Relaxed structures from a DFT study of an O vacancy near the interface of amorphous Al2O3 on amorphous InGa3Zn2O8

They can include metastable forms and reference structures, such as a clean host or a free molecule. Learned potentials proposed many of the starting structures, and made any amorphous part.

A reaction's end (Al52Ga30HIn10O157Zn20, charge +1), relaxed in r2SCAN:
270
Lattice="11 0 0 0 11 0 0 0 25.3497" pbc="T T T"
Ga 8.358 3.907 0.231
O 7.863 9.383 0.221
O 0.279 9.908 0.282
In 2.513 3.903 0.431
Zn 7.554 0.333 0.715
Zn 3.599 0.676 0.676
O 5.602 7.196 0.722
Ga 9.58 9.094 0.926
Ga 5.537 5.237 0.962
Ga 3.434 7.343 1.003
O 5.786 3.194 1.207
O 3.679 5.469 1.159
O 8.941 5.466 1.158
In 10.976 6.191 1.25
O 1.51 7.727 1.196
O 8.969 2.824 1.617
O 2.987 2.29 1.673
Zn 10.916 2.872 1.692
O 3.289 10.101 1.722
O 0.357 0.991 1.759
Zn 1.438 9.702 1.899
O 8.973 10.556 2.138
O 6.261 0.355 2.183
O 0.775 4.463 2.33
O 9.856 7.798 2.325
Ga 6.026 2.099 2.622
O 5.998 5.51 2.802
Zn 8.292 6.409 2.764
O 3.922 7.819 2.784
Ga 10.283 0.383 3.148
O 7.246 7.999 3.112
Zn 8.674 3.687 3.274
Ga 5.611 7.285 3.338
Ga 3.846 9.862 3.445
Ga 2.811 2.013 3.454
In 7.274 10.015 3.469
O 0.366 9.832 3.593
O 4.634 2.547 3.869
Zn 4.757 4.582 3.902
O 0.934 6.716 3.88
O 7.263 2.459 3.951
Ga 10.698 8.074 3.958
O 2.861 0.345 4.126
Ga 1.252 4.811 4.082
O 10.002 1.853 4.28
O 8.713 5.248 4.31
Zn 2.78 7.136 4.32
O 5.407 9.774 4.406
O 1.743 2.943 4.586
O 3.094 5.21 4.687
O 8.633 10.687 4.939
O 2.935 8.913 5.039
Zn 1.588 10.349 5.108
Ga 8.305 1.532 5.209
O 5.144 7.223 5.169
Ga 5.479 2.463 5.565
O 5.891 4.272 5.626
O 10.039 8.013 5.644
O 0.514 4.694 5.835
Zn 10.715 2.892 5.851
Ga 4.598 8.852 5.974
O 6.651 1.173 6.142
In 7.805 4.995 6.212
Zn 4.793 5.859 6.417
O 8.762 2.873 6.501
In 2.438 3.866 6.531
Zn 10.74 6.328 6.584
O 4.041 2.434 6.749
In 9.11 9.581 6.69
O 0.561 10.316 6.685
O 4.517 10.445 7.003
O 7.08 9.174 7.219
O 0.957 2.441 7.447
Ga 6.293 10.817 7.378
O 9.178 5.763 7.498
O 1.333 7.052 7.464
Zn 1.576 0.589 7.71
O 6.306 6.009 7.66
Ga 0.859 8.751 7.737
O 3.637 5.086 7.766
O 4.204 8.04 7.794
O 8.859 0.258 8.091
Ga 4.443 1.923 8.463
In 8.029 2.209 8.466
O 10.123 8.859 8.459
O 6.119 1.153 8.721
Zn 2.868 6.704 8.704
Ga 3.855 9.774 8.686
In 6.174 7.825 8.771
O 3.142 0.745 8.911
Ga 5.437 4.829 8.944
O 2.019 9.539 8.884
O 7.116 3.984 9.079
Ga 0.361 2.71 9.208
Zn 8.782 5.087 9.238
O 9.643 3.207 9.542
O 4.503 3.289 9.688
O 5.47 9.687 9.651
O 0.223 0.885 9.792
O 1.593 3.94 9.832
Ga 9.586 10.922 9.79
Ga 9.516 7.881 9.87
O 4.864 6.296 9.979
O 7.777 7.373 9.993
Zn 1.879 0.025 10.348
O 10.035 6.207 10.387
Zn 6.306 0.214 10.563
O 8.21 0.975 10.599
O 2.063 6.926 10.613
Ga 3.068 3.345 10.827
O 9.836 9.444 10.976
In 0.73 5.375 11.188
O 2.979 9.802 11.309
O 2.452 1.748 11.535
In 9.145 2.58 11.676
Zn 7.871 6.297 11.681
Ga 4.469 6.354 11.776
Ga 2.214 8.276 11.879
O 3.515 4.683 12.044
O 5.358 0.891 12.14
O 10.998 3.489 12.082
O 8.203 4.457 12.127
O 6.117 6.902 12.418
Zn 3.616 0.196 12.496
Ga 1.024 1.564 12.787
Ga 9.919 9.017 12.786
O 10.244 1.055 12.957
O 3.517 7.472 12.966
O 8.57 7.768 12.984
O 0.664 8.346 13.038
O 0.635 5.656 13.291
Ga 6.156 1.896 13.406
O 1.922 0.055 13.481
O 7.991 2.177 13.619
Ga 6.817 8.163 13.586
O 5.949 3.701 13.66
Al 0.156 4.065 13.847
Zn 4.061 4.136 13.773
Al 7.82 4.115 13.815
O 1.388 2.802 14.05
O 7.007 9.979 13.997
Al 0.722 7.056 14.299
H 8.509 9.881 14.355
O 9.535 9.91 14.475
O 9.54 4.016 14.601
Ga 9.371 1.123 14.685
O 7.504 5.621 14.787
Al 3.766 7.515 14.803
O 4.216 5.715 15.02
O 5.569 1.371 15.142
O 5.785 7.621 15.094
O 3.411 9.322 15.075
Al 2.04 10.493 15.117
O 2.123 6.837 15.278
O 10.374 7.26 15.387
Al 6.596 10.927 15.431
O 3.322 3.447 15.535
Al 5.886 5.785 15.635
Al 8.793 6.482 15.733
Al 1.543 2.536 15.823
O 10.61 1.952 15.949
O 0.851 4.328 15.87
Al 2.558 5.16 15.873
O 2.35 0.964 16.034
O 0.689 9.686 16.002
O 8.299 8.198 16.12
Al 10.012 8.923 16.09
Al 4.831 2.714 16.177
Al 9.905 3.623 16.399
O 5.872 4.126 16.482
O 5.796 9.814 16.508
Al 4.125 9.381 16.719
Al 6.613 8.205 16.756
O 8.179 2.874 16.93
O 9.047 5.193 16.939
O 4.128 7.67 17.018
O 6.734 6.371 17.183
Al 8.077 1.216 17.437
Al 7.387 4.42 17.375
O 2.669 5.325 17.615
O 2.972 10.213 17.632
O 4.409 1.95 17.663
Al 1.236 9.65 17.745
O 1.658 2.597 17.765
Al 2.782 1.042 17.914
O 10.263 9.124 18.057
O 10.421 3.496 18.209
Al 2.957 7.001 18.156
O 1.484 7.981 18.211
O 6.651 0.614 18.287
O 9.47 0.814 18.437
Al 1.304 4.357 18.369
Al 0.03 1.825 18.504
O 6.94 8.543 18.472
O 0.998 0.231 18.556
O 0.223 5.747 18.584
Al 7.347 6.841 18.946
Al 9.567 5.074 18.974
Al 10.86 7.44 18.966
O 7.618 4.791 19.091
O 9.098 6.887 19.085
Al 5.235 1.571 19.214
Al 9.553 10.261 19.331
Al 6.474 10.062 19.399
O 4.81 9.363 19.634
O 3.493 0.946 19.665
O 3.545 6.816 19.787
O 6.065 2.921 20.126
O 1.979 4.263 20.084
O 6.048 6.446 20.09
O 0.573 1.915 20.225
O 8.07 10.103 20.217
Al 1.089 0.169 20.462
Al 6.231 4.707 20.539
O 5.831 0.473 20.592
Al 5.001 7.845 20.636
O 2.193 9.75 20.573
O 9.889 4.719 20.688
O 0.293 7.506 20.679
O 10.548 10.328 20.748
Al 3.868 10.473 20.671
Al 3.037 5.51 20.839
Al 1.393 3.038 21.253
O 4.464 4.606 21.389
Al 6.673 1.821 21.487
Al 1.827 8.167 21.541
Al 0.144 5.838 21.562
O 6.356 8.616 21.572
O 1.901 6.267 21.949
O 3.689 8.229 21.885
Al 7.713 9.593 21.887
O 8.35 2.361 21.969
O 7.277 4.892 22.035
Al 8.961 4.225 22.152
O 1.105 0.422 22.256
O 2.777 2.457 22.251
O 0.507 3.991 22.406
O 4.016 10.948 22.469
Al 10.724 10.194 22.584
Al 4.218 3.4 22.668
O 9.197 9.071 22.712
O 7.196 0.124 22.835
O 5.711 2.466 22.84
O 9.869 6.046 22.78
Al 2.576 0.832 23.041
O 0.914 8.849 23.037
Al 6.653 5.778 23.45
O 5.08 6.402 23.412
Al 8.542 1.385 23.467
Al 4.287 7.92 23.49
Al 5.468 10.817 23.524
Al 9.323 7.488 23.555
O 10.04 0.491 23.868
O 9.323 3.767 23.947
O 7.652 7.127 24.042
Al 0.089 3.977 24.083
O 5.465 9.153 24.134
O 4.105 3.497 24.427
O 2.959 8.026 24.641
O 2.157 0.558 24.693
Al 5.76 2.607 24.771
O 6.691 4.59 24.829
Al 1.13 8.401 24.786
O 5.174 0.875 24.901
O 7.585 1.926 24.87
O 0.968 5.178 25.006
O 10.341 7.716 24.992
O 0.563 2.605 25.091
Al 6.649 8.208 25.072
Al 0.451 0.76 25.235

A reaction's end (Al52Ga30HIn10O157Zn20, charge +1), relaxed in r2SCAN:
270
Lattice="11 0 0 0 11 0 0 0 25.3497" pbc="T T T"
O 7.856 9.36 0.207
Ga 8.32 3.923 0.283
O 0.281 9.899 0.29
In 2.517 3.881 0.42
O 5.57 7.171 0.639
Zn 7.518 0.299 0.654
Zn 3.601 0.658 0.692
Ga 9.575 9.089 0.935
Ga 5.53 5.229 0.957
Ga 3.427 7.326 1.021
O 8.934 5.494 1.116
O 5.807 3.197 1.189
O 3.671 5.45 1.153
O 1.509 7.721 1.211
In 10.982 6.189 1.267
O 8.991 2.842 1.622
O 2.998 2.279 1.676
Zn 10.938 2.866 1.714
O 3.284 10.081 1.73
O 0.359 0.986 1.774
Zn 1.431 9.691 1.922
O 8.975 10.554 2.12
O 6.264 0.355 2.162
O 0.774 4.47 2.336
O 9.856 7.792 2.334
Ga 6.037 2.098 2.612
O 5.998 5.524 2.788
Zn 8.286 6.401 2.759
O 3.934 7.801 2.786
O 7.239 8.006 3.057
Ga 10.269 0.373 3.165
Zn 8.716 3.656 3.316
Ga 5.619 7.294 3.372
Ga 2.822 2.014 3.461
Ga 3.846 9.861 3.455
In 7.28 10.021 3.454
O 0.364 9.831 3.609
O 4.647 2.548 3.859
O 7.273 2.451 3.938
Zn 4.767 4.584 3.9
O 0.936 6.722 3.884
Ga 10.691 8.072 3.974
O 2.858 0.343 4.128
Ga 1.264 4.816 4.088
O 10 1.878 4.269
O 8.715 5.251 4.298
Zn 2.781 7.142 4.331
O 5.419 9.759 4.392
O 1.754 2.954 4.581
O 3.106 5.222 4.679
O 8.666 10.689 4.908
O 2.952 8.916 5.041
Zn 1.596 10.348 5.135
Ga 8.304 1.527 5.214
O 5.172 7.229 5.19
Ga 5.489 2.461 5.561
O 5.904 4.274 5.612
O 10.023 8.008 5.655
O 0.521 4.704 5.835
Zn 10.706 2.908 5.87
Ga 4.617 8.862 5.988
O 6.649 1.151 6.112
In 7.809 5.006 6.212
Zn 4.801 5.851 6.419
O 8.753 2.88 6.491
In 2.438 3.867 6.542
Zn 10.749 6.333 6.604
O 4.052 2.451 6.739
In 9.123 9.594 6.695
O 0.542 10.306 6.693
O 4.534 10.461 6.998
O 7.09 9.177 7.211
O 0.957 2.457 7.443
Ga 6.312 10.826 7.397
O 9.184 5.754 7.492
O 1.322 7.072 7.494
O 6.313 6.017 7.66
Zn 1.514 0.587 7.77
O 3.632 5.104 7.755
O 4.213 8.064 7.801
Ga 0.842 8.764 7.788
O 8.848 0.277 8.067
Ga 4.447 1.942 8.456
In 8.041 2.236 8.475
O 10.109 8.915 8.521
O 6.129 1.188 8.703
Zn 2.893 6.727 8.698
Ga 3.862 9.807 8.684
In 6.187 7.837 8.778
O 3.152 0.764 8.911
O 2.024 9.573 8.892
Ga 5.461 4.845 8.961
O 7.136 4.01 9.108
Ga 0.374 2.748 9.214
Zn 8.785 5.144 9.259
O 9.653 3.237 9.521
O 5.495 9.724 9.629
O 0.248 0.888 9.719
O 4.512 3.313 9.675
O 1.631 3.97 9.804
Ga 9.6 10.922 9.768
O 4.875 6.317 9.975
O 7.783 7.349 10.003
Ga 9.508 7.935 9.958
Zn 1.907 0.073 10.376
O 10.079 6.252 10.364
Zn 6.312 0.254 10.565
O 8.22 1.002 10.557
O 2.131 6.968 10.62
Ga 3.087 3.365 10.826
O 9.799 9.498 11.032
In 0.779 5.435 11.144
O 3 9.833 11.319
O 2.452 1.779 11.542
In 9.139 2.598 11.646
Zn 7.846 6.325 11.737
Ga 4.442 6.388 11.768
Ga 2.2 8.325 11.903
O 10.998 3.542 11.968
O 3.524 4.7 12.046
O 5.331 1.035 12.063
O 8.229 4.484 12.143
O 6.086 6.903 12.446
Zn 3.679 0.198 12.514
Ga 1.077 1.568 12.82
O 10.293 1.095 12.857
Ga 9.855 9.136 12.889
O 3.504 7.5 12.978
O 8.53 7.834 13.004
O 0.645 8.37 13.022
O 0.666 5.672 13.272
Ga 6.18 1.915 13.392
O 1.981 0.082 13.509
O 8.027 2.16 13.6
Ga 6.77 8.235 13.562
O 5.988 3.719 13.668
Al 0.092 4.081 13.673
Al 7.842 4.121 13.829
Zn 4.107 4.163 13.772
O 6.648 10.04 13.781
O 1.315 2.873 14.067
Al 0.726 7.08 14.279
O 9.683 10.042 14.509
Ga 9.429 0.966 14.597
O 9.582 4.078 14.575
O 7.513 5.623 14.812
Al 3.767 7.526 14.804
O 4.229 5.734 15.025
O 5.576 1.381 15.127
O 5.796 7.658 15.13
O 3.435 9.328 15.096
Al 2.053 10.49 15.142
O 2.12 6.829 15.279
O 10.363 7.301 15.345
Al 6.609 10.895 15.275
O 3.324 3.448 15.518
Al 5.895 5.806 15.643
Al 8.799 6.523 15.734
Al 1.512 2.537 15.835
O 10.584 1.929 15.905
Al 2.579 5.16 15.887
O 2.341 0.976 16.036
Al 10.011 8.996 16.004
O 0.745 9.653 16.042
O 0.883 4.307 16.099
O 8.302 8.24 16.14
Al 4.828 2.705 16.183
Al 9.939 3.643 16.358
O 5.858 4.13 16.492
O 5.834 9.897 16.555
Al 4.14 9.391 16.734
O 8.217 2.92 16.812
Al 6.631 8.221 16.788
O 9.068 5.223 16.937
O 4.152 7.689 17.059
Al 8.205 1.238 17.221
O 6.74 6.375 17.191
Al 7.404 4.42 17.332
H 6.222 0.125 17.581
O 2.718 5.332 17.628
O 2.982 10.223 17.645
O 4.386 1.929 17.676
O 1.64 2.554 17.796
Al 1.236 9.63 17.775
Al 2.752 1.038 17.921
O 6.679 0.813 18.116
O 10.271 9.121 18.089
O 10.396 3.486 18.203
Al 1.266 4.364 18.247
Al 2.966 7.001 18.172
O 1.5 7.976 18.268
O 9.46 0.82 18.395
Al 0.019 1.825 18.516
O 6.898 8.501 18.529
O 0.984 0.213 18.577
O 0.215 5.764 18.567
Al 9.569 5.072 18.931
Al 7.322 6.777 18.957
Al 10.834 7.449 18.971
O 7.595 4.751 19.068
O 9.069 6.87 19.102
Al 5.191 1.573 19.249
Al 9.541 10.28 19.32
O 3.45 0.938 19.691
O 4.684 9.241 19.651
O 3.518 6.755 19.813
Al 6.415 9.706 19.788
O 1.923 4.232 20.042
O 6.03 6.386 20.123
O 0.516 1.887 20.245
O 6.085 2.832 20.183
O 8.085 10.14 20.247
Al 1.055 0.152 20.467
O 5.811 0.372 20.48
Al 6.227 4.63 20.536
O 2.141 9.719 20.588
Al 3.804 10.431 20.649
O 9.88 4.73 20.658
O 0.248 7.486 20.705
Al 4.894 7.72 20.652
Al 2.991 5.43 20.819
O 10.517 10.325 20.769
Al 1.367 3.018 21.224
O 4.438 4.541 21.357
O 6.396 8.682 21.369
Al 6.713 1.662 21.543
Al 0.123 5.814 21.543
Al 1.789 8.138 21.552
O 1.875 6.22 21.94
O 3.654 8.204 21.912
Al 7.758 9.631 21.941
O 8.38 2.353 21.959
O 7.286 4.856 22.026
Al 8.969 4.208 22.096
O 1.093 0.407 22.264
O 2.747 2.45 22.25
O 0.457 3.944 22.392
O 3.992 10.937 22.443
Al 4.219 3.352 22.648
Al 10.722 10.204 22.602
O 7.071 0.109 22.743
O 5.706 2.414 22.837
O 9.86 5.964 22.823
O 9.206 9.069 22.766
Al 2.563 0.824 23.036
O 0.899 8.833 23.053
O 5.097 6.4 23.286
Al 6.658 5.76 23.419
Al 4.262 7.881 23.505
Al 5.434 10.806 23.506
Al 8.794 1.757 23.59
Al 9.34 7.455 23.565
O 10.078 0.557 23.915
O 9.332 3.597 23.949
O 7.645 7.129 23.987
Al 0.108 3.975 24.081
O 5.478 9.118 24.06
O 4.113 3.479 24.412
O 2.17 0.546 24.696
O 2.95 8.001 24.656
Al 5.756 2.572 24.754
O 6.702 4.602 24.813
Al 1.125 8.393 24.801
O 5.173 0.838 24.909
O 7.575 1.929 24.874
O 0.964 5.183 25.002
O 10.342 7.699 25.004
Al 6.648 8.193 25.042
O 0.604 2.615 25.106
Al 0.474 0.756 25.262

A reaction's end (Al52Ga30HIn10O157Zn20, charge +1), relaxed in r2SCAN:
270
Lattice="11 0 0 0 11 0 0 0 25.3497" pbc="T T T"
Ga 8.343 3.9 0.229
O 7.852 9.372 0.21
O 0.263 9.895 0.282
In 2.494 3.899 0.441
Zn 7.54 0.318 0.715
Zn 3.574 0.673 0.688
O 5.577 7.195 0.677
Ga 9.568 9.084 0.925
Ga 5.525 5.236 0.957
Ga 3.432 7.344 0.997
O 3.669 5.468 1.15
O 8.93 5.468 1.134
O 5.776 3.195 1.208
In 10.969 6.186 1.245
O 1.506 7.719 1.184
O 8.963 2.826 1.615
O 2.973 2.286 1.681
Zn 10.91 2.86 1.704
O 3.276 10.089 1.724
O 0.339 0.978 1.765
Zn 1.424 9.694 1.902
O 8.966 10.547 2.132
O 6.261 0.356 2.192
O 0.773 4.46 2.321
O 9.854 7.791 2.323
Ga 6.029 2.101 2.622
Zn 8.281 6.409 2.745
O 5.998 5.524 2.788
O 3.923 7.813 2.779
O 7.242 8.006 3.082
Ga 10.269 0.369 3.164
Zn 8.68 3.693 3.272
Ga 5.611 7.297 3.349
Ga 3.84 9.861 3.445
Ga 2.816 2.014 3.465
In 7.279 10.017 3.478
O 0.364 9.825 3.6
O 7.267 2.471 3.948
O 4.639 2.555 3.866
Zn 4.768 4.591 3.901
O 0.935 6.72 3.866
Ga 10.69 8.068 3.963
O 2.857 0.342 4.13
Ga 1.255 4.816 4.072
O 10.008 1.868 4.27
O 8.721 5.261 4.292
Zn 2.779 7.139 4.316
O 5.408 9.757 4.392
O 1.744 2.952 4.583
O 3.099 5.217 4.67
O 8.667 10.694 4.923
O 2.941 8.911 5.04
Zn 1.588 10.341 5.122
Ga 8.318 1.541 5.204
O 5.162 7.224 5.176
Ga 5.505 2.474 5.554
O 5.912 4.288 5.617
O 10.042 8.016 5.653
Zn 10.728 2.909 5.844
O 0.523 4.713 5.825
Ga 4.608 8.855 5.974
O 6.663 1.161 6.107
In 7.825 5.011 6.2
Zn 4.813 5.864 6.428
O 8.769 2.888 6.492
In 2.456 3.887 6.518
Zn 10.759 6.34 6.595
O 4.063 2.459 6.728
In 9.149 9.605 6.704
O 0.552 10.305 6.696
O 4.548 10.455 6.984
O 7.117 9.19 7.224
O 0.983 2.472 7.431
Ga 6.321 10.83 7.376
O 9.191 5.771 7.489
O 1.337 7.061 7.498
Zn 1.533 0.599 7.74
O 6.328 6.021 7.669
O 3.64 5.108 7.758
O 4.226 8.057 7.795
Ga 0.859 8.755 7.781
O 8.884 0.289 8.088
Ga 4.458 1.945 8.44
In 8.063 2.248 8.471
O 10.13 8.892 8.515
O 6.145 1.193 8.69
Zn 2.893 6.718 8.72
Ga 3.877 9.801 8.665
In 6.197 7.849 8.773
O 3.166 0.757 8.879
O 2.045 9.554 8.887
Ga 5.478 4.854 8.965
O 7.157 4.017 9.124
Ga 0.409 2.757 9.193
Zn 8.788 5.165 9.25
O 9.694 3.26 9.52
O 5.499 9.73 9.629
O 0.282 0.901 9.71
O 4.533 3.316 9.66
O 1.632 3.978 9.847
Ga 9.623 10.957 9.792
O 4.868 6.324 9.98
O 7.78 7.368 10.014
Ga 9.509 7.944 9.955
Zn 1.933 0.05 10.339
O 10.041 6.256 10.42
Zn 6.334 0.269 10.536
O 8.24 1.046 10.565
O 2.094 6.948 10.648
Ga 3.121 3.389 10.82
O 9.799 9.512 11.028
In 0.737 5.416 11.203
O 2.998 9.811 11.312
O 2.543 1.763 11.494
In 9.195 2.649 11.618
Zn 7.87 6.339 11.748
Ga 4.459 6.401 11.78
Ga 2.187 8.315 11.915
O 5.394 0.986 12.088
O 0.011 3.566 12.082
O 3.591 4.689 12.062
O 8.211 4.465 12.151
Zn 3.731 0.152 12.495
O 6.106 6.919 12.454
O 10.407 1.006 12.673
Ga 1.172 1.543 12.734
Ga 9.853 9.18 12.891
O 3.511 7.512 12.984
O 8.526 7.887 13.018
O 0.627 8.4 13.054
O 0.658 5.688 13.315
Ga 6.278 1.784 13.443
O 2.043 0.06 13.507
Ga 6.768 8.251 13.592
O 8.129 2.011 13.666
O 6.072 3.599 13.702
Zn 4.207 4.121 13.762
Al 7.856 4.116 13.839
Al 0.182 4.088 13.858
O 6.606 10.056 13.883
O 1.363 2.764 14.031
Al 0.714 7.101 14.309
Ga 9.658 1.024 14.393
O 9.623 10.13 14.528
O 9.546 4.006 14.587
O 7.509 5.624 14.802
Al 3.774 7.518 14.815
O 4.231 5.709 14.994
O 5.789 7.63 15.133
O 3.441 9.305 15.147
Al 2.081 10.474 15.147
O 5.565 1.371 15.181
O 2.123 6.836 15.284
O 10.344 7.303 15.374
Al 6.378 10.818 15.406
O 3.334 3.431 15.5
Al 5.89 5.812 15.646
O 10.536 1.875 15.838
Al 1.568 2.529 15.798
O 0.863 4.294 15.824
Al 2.564 5.146 15.833
Al 8.775 6.512 15.769
O 2.351 0.961 16.049
Al 9.988 9.01 16.005
O 0.722 9.661 16.015
H 7.887 0.294 16.116
O 8.287 8.251 16.124
Al 4.818 2.711 16.206
Al 9.831 3.535 16.361
O 5.839 4.146 16.498
O 5.752 9.778 16.619
Al 6.631 8.208 16.807
Al 4.093 9.312 16.83
O 8.102 2.814 16.915
O 9.027 5.146 16.921
O 4.115 7.599 17.057
O 6.764 6.373 17.193
Al 7.366 4.404 17.368
Al 7.957 1.222 17.595
O 2.654 5.274 17.588
O 4.374 1.951 17.693
O 2.921 10.198 17.655
O 1.614 2.573 17.752
Al 1.194 9.618 17.762
Al 2.749 1.024 17.921
O 10.258 9.118 18.068
O 10.367 3.439 18.164
Al 2.916 6.94 18.154
O 1.465 7.944 18.217
O 6.566 0.584 18.396
O 9.435 0.797 18.428
Al 1.297 4.324 18.351
Al 0 1.798 18.523
O 6.942 8.511 18.535
O 0.956 0.214 18.565
O 0.208 5.701 18.565
Al 9.552 5.03 18.949
Al 10.839 7.406 18.949
Al 7.337 6.803 18.973
O 7.593 4.749 19.089
O 9.088 6.841 19.068
Al 5.181 1.523 19.253
Al 9.549 10.247 19.335
Al 6.429 9.964 19.55
O 4.716 9.331 19.577
O 3.428 0.926 19.686
O 3.52 6.763 19.781
O 1.96 4.232 20.077
O 6.027 6.407 20.108
O 0.539 1.901 20.233
O 6.047 2.865 20.153
O 8.077 10.186 20.242
Al 1.077 0.153 20.466
Al 6.207 4.659 20.546
Al 4.946 7.811 20.581
O 2.161 9.724 20.584
O 5.726 0.419 20.666
O 9.873 4.684 20.671
O 0.269 7.468 20.669
Al 3.838 10.444 20.687
Al 3.017 5.472 20.848
O 10.541 10.306 20.756
Al 1.374 3.015 21.256
O 4.442 4.564 21.391
O 6.353 8.717 21.37
Al 6.648 1.762 21.515
Al 1.798 8.144 21.534
Al 0.125 5.808 21.553
O 1.883 6.245 21.948
O 3.68 8.213 21.862
Al 7.718 9.619 21.892
O 8.329 2.341 21.961
O 7.263 4.862 22.031
Al 8.944 4.191 22.136
O 1.079 0.417 22.261
O 2.752 2.44 22.263
O 0.487 3.975 22.402
O 3.963 10.914 22.501
Al 10.71 10.186 22.587
Al 4.199 3.37 22.679
O 9.18 9.058 22.715
O 7.178 0.133 22.838
O 9.848 6.017 22.773
O 5.688 2.432 22.86
O 0.894 8.831 23.033
Al 2.543 0.818 23.057
Al 6.642 5.759 23.437
O 5.079 6.401 23.352
Al 8.546 1.414 23.484
Al 9.319 7.469 23.547
Al 4.27 7.907 23.471
Al 5.439 10.823 23.522
O 10.023 0.485 23.878
O 9.305 3.717 23.935
O 7.636 7.123 24.006
Al 0.072 3.96 24.081
O 5.487 9.133 24.059
O 4.088 3.483 24.436
O 2.954 8.028 24.631
O 2.132 0.546 24.709
Al 5.739 2.589 24.785
O 6.678 4.589 24.825
Al 1.12 8.393 24.783
O 5.158 0.853 24.92
O 7.564 1.921 24.881
O 0.95 5.168 24.997
O 10.33 7.702 24.986
Al 6.644 8.201 25.047
O 0.548 2.596 25.097
Al 0.428 0.751 25.248
